Relaxed surfaces of AlTe (P-6m2)

Miller indices refer to the conventional cell with roughly a = 4.0 Å, c = 16.7 Å. A slab's termination, or an adsorbate's site, needn't be the most stable one. Unless it was free, the lattice is the bulk crystal's, which may come from another functional.

A (0001) slab (4 Al and 4 Te atoms), relaxed in r2SCAN+rVV10 with the first 4 atoms held:
8
Lattice="4.026 0 0 -2.013 3.4866 0 0 0 27.6921" pbc="T T F"
Al 0 0 10.928
Te 0 2.324 12.192
Te 2.013 1.162 15.496
Al 0 2.324 16.762
Te 0 2.324 7.072
Al 0 0 8.364
Al 0 2.324 19.327
Te 2.013 1.162 20.618

A (0001) slab (8 Al and 8 Te atoms), relaxed in r2SCAN+rVV10 with the first 8 atoms held:
16
Lattice="4.026 0 0 -2.013 3.4866 0 0 0 44.4282" pbc="T T F"
Te 2.013 1.162 15.496
Al 0 2.324 16.762
Al 0 2.324 19.296
Te 2.013 1.162 20.562
Te 0 2.324 23.866
Al 0 0 25.13
Al 0 0 27.664
Te 0 2.324 28.928
Te 0 2.324 6.748
Al 0 0 8.039
Al 0 0 10.603
Te 0 2.324 11.894
Te 2.013 1.162 32.528
Al 0 2.324 33.82
Al 0 2.324 36.384
Te 2.013 1.162 37.675
